Relaxed crystal structures

Li2Pt2As (C2/c), relaxed in r2SCAN:
{"group": "C2/c", "cell": {"a": 9.442, "b": 5.075, "c": 7.253, "beta": 102.45}, "sites": [["Li", "8f", 0.1574, 0.1331, 0.1607], ["Pt", "8f", 0.1301, 0.368, 0.4962], ["As", "4e", 0, 0.6534, 0.25]]}

Li2Pd4As (P4/mmm), relaxed in r2SCAN:
{"group": "P4/mmm", "cell": {"a": 4.157, "c": 5.839}, "sites": [["As", "1a", 0, 0, 0], ["Pd", "4i", 0, 0.5, 0.2434], ["Li", "1b", 0, 0, 0.5], ["Li", "1d", 0.5, 0.5, 0.5]]}

Li5Ag2As (P4/mmm), relaxed in r2SCAN:
{"group": "P4/mmm", "cell": {"a": 4.101, "c": 7.263}, "sites": [["As", "1a", 0, 0, 0], ["Li", "1c", 0.5, 0.5, 0], ["Li", "4i", 0, 0.5, 0.2356], ["Ag", "1b", 0, 0, 0.5], ["Ag", "1d", 0.5, 0.5, 0.5]]}

Li2Pt2As (Immm), relaxed in PBEsol:
{"group": "Immm", "cell": {"a": 3.944, "b": 5.359, "c": 7.728}, "sites": [["Li", "4i", 0, 0, 0.3079], ["Pt", "4g", 0, 0.26, 0], ["As", "2b", 0, 0.5, 0.5]]}

LiIr2As (Fm-3m), relaxed in PBEsol:
{"group": "Fm-3m", "cell": {"a": 5.901}, "sites": [["As", "4a", 0, 0, 0], ["Li", "4b", 0.5, 0.5, 0.5], ["Ir", "8c", 0.25, 0.25, 0.25]]}

LiNi2As (Fm-3m), relaxed in r2SCAN:
{"group": "Fm-3m", "cell": {"a": 5.629}, "sites": [["As", "4a", 0, 0, 0], ["Li", "4b", 0.5, 0.5, 0.5], ["Ni", "8c", 0.25, 0.25, 0.25]]}

Li2RhAs (F-43m), relaxed in PBEsol:
{"group": "F-43m", "cell": {"a": 5.888}, "sites": [["As", "4a", 0, 0, 0], ["Rh", "4c", 0.25, 0.25, 0.25], ["Li", "4b", 0.5, 0.5, 0.5], ["Li", "4d", 0.75, 0.75, 0.75]]}

Li2Rh3As (P-3m1), relaxed in r2SCAN:
{"group": "P-3m1", "cell": {"a": 4.161, "c": 4.984}, "sites": [["As", "1a", 0, 0, 0], ["Rh", "1b", 0, 0, 0.5], ["Rh", "2d", "1/3", "2/3", 0.1541], ["Li", "2d", "1/3", "2/3", 0.6484]]}

Li3Rh4As (R-3m), relaxed in r2SCAN:
{"group": "R-3m", "cell": {"a": 4.151, "c": 20.058}, "sites": [["As", "3a", 0, 0, 0], ["Rh", "6c", 0, 0, 0.1219], ["Rh", "6c", 0, 0, 0.3721], ["Li", "6c", 0, 0, 0.2469], ["Li", "3b", 0, 0, 0.5]]}

Li2Rh3As (R-3m), relaxed in r2SCAN:
{"group": "R-3m", "cell": {"a": 5.283, "c": 11.35}, "sites": [["As", "3a", 0, 0, 0], ["Rh", "9d", 0.5, 0, 0.5], ["Li", "6c", 0, 0, 0.3794]]}

Li2Rh3As (P4/nmm), relaxed in r2SCAN:
{"group": "P4/nmm", "origin": 2, "cell": {"a": 4.13, "c": 8.741}, "sites": [["Rh", "2a", 0.75, 0.25, 0], ["Rh", "4f", 0.75, 0.25, 0.3321], ["As", "2c", 0.25, 0.25, 0.1753], ["Li", "2c", 0.25, 0.25, 0.8285], ["Li", "2c", 0.25, 0.25, 0.5089]]}
